Relaxed structures: CdAlAsSe

In CdAlAsSe, a fraction x of the As atoms was replaced by Sb. Every composition used one cell of 12 atoms with 3 of these sites, and the atoms and the lattice relaxed.

CdAlAsSe (R3m), relaxed in r2SCAN-L (VASP):
{"group": "R3m", "cell": {"a": 4.122, "c": 20.817}, "sites": [["Al", "3a", 0, 0, 0.506], ["As", "3a", 0, 0, 0.8738], ["Cd", "3a", 0, 0, 0.9993], ["Se", "3a", 0, 0, 0.3898]]}

Cd3Al3SbAs2Se3 (Cm), relaxed in PBEsol (our DFT code):
{"group": "Cm", "cell": {"a": 7.243, "b": 12.552, "c": 7.317, "beta": 109.22}, "sites": [["Al", "2a", 0.1768, 0, 0.4873], ["Al", "4b", 0.1545, 0.3242, 0.4864], ["As", "4b", 0.2928, 0.1658, 0.3779], ["Cd", "2a", 0.1606, 0.5, 0.9769], ["Cd", "4b", 0.1669, 0.166, 0.0015], ["Sb", "2a", 0.2895, 0.5, 0.3716], ["Se", "2a", 0.2773, 0, 0.8383], ["Se", "4b", 0.2806, 0.3296, 0.838]]}

Cd3Al3SbAs2Se3 (Cm), relaxed in LDA (VASP):
{"group": "Cm", "cell": {"a": 7.197, "b": 12.473, "c": 7.258, "beta": 109.26}, "sites": [["Al", "2a", 0.1771, 0, 0.4872], ["Al", "4b", 0.1543, 0.3241, 0.4861], ["As", "4b", 0.2926, 0.1658, 0.3775], ["Cd", "2a", 0.1609, 0.5, 0.9772], ["Cd", "4b", 0.1666, 0.166, 0.0009], ["Sb", "2a", 0.2895, 0.5, 0.3715], ["Se", "2a", 0.2778, 0, 0.8393], ["Se", "4b", 0.2808, 0.3296, 0.8388]]}

Cd3Al3SbAs2Se3 (Cm), relaxed in r2SCAN-L (VASP):
{"group": "Cm", "cell": {"a": 7.266, "b": 12.599, "c": 7.396, "beta": 109.07}, "sites": [["Al", "2a", 0.1765, 0, 0.4878], ["Al", "4b", 0.1549, 0.3243, 0.4872], ["As", "4b", 0.2936, 0.1659, 0.3805], ["Cd", "2a", 0.1612, 0.5, 0.9781], ["Cd", "4b", 0.1679, 0.166, 0.0041], ["Sb", "2a", 0.2895, 0.5, 0.372], ["Se", "2a", 0.2753, 0, 0.8335], ["Se", "4b", 0.2793, 0.3292, 0.8334]]}

Cd3Al3Sb2AsSe3 (Cm), relaxed in PBEsol (our DFT code):
{"group": "Cm", "cell": {"a": 7.369, "b": 12.77, "c": 7.384, "beta": 109.38}, "sites": [["Al", "2a", 0.1487, 0, 0.4907], ["Al", "4b", 0.1711, 0.3425, 0.4921], ["As", "2a", 0.2932, 0.5, 0.3782], ["Cd", "2a", 0.1666, 0.5, 0.0023], ["Cd", "4b", 0.1607, 0.1674, 0.9793], ["Sb", "4b", 0.2905, 0.1676, 0.373], ["Se", "2a", 0.2817, 0, 0.84], ["Se", "4b", 0.2796, 0.3369, 0.8408]]}

CdAlSbSe (R3m), relaxed in r2SCAN-L (VASP):
{"group": "R3m", "cell": {"a": 4.35, "c": 21.303}, "sites": [["Al", "3a", 0, 0, 0.5011], ["Cd", "3a", 0, 0, 0.0055], ["Sb", "3a", 0, 0, 0.8748], ["Se", "3a", 0, 0, 0.3872]]}
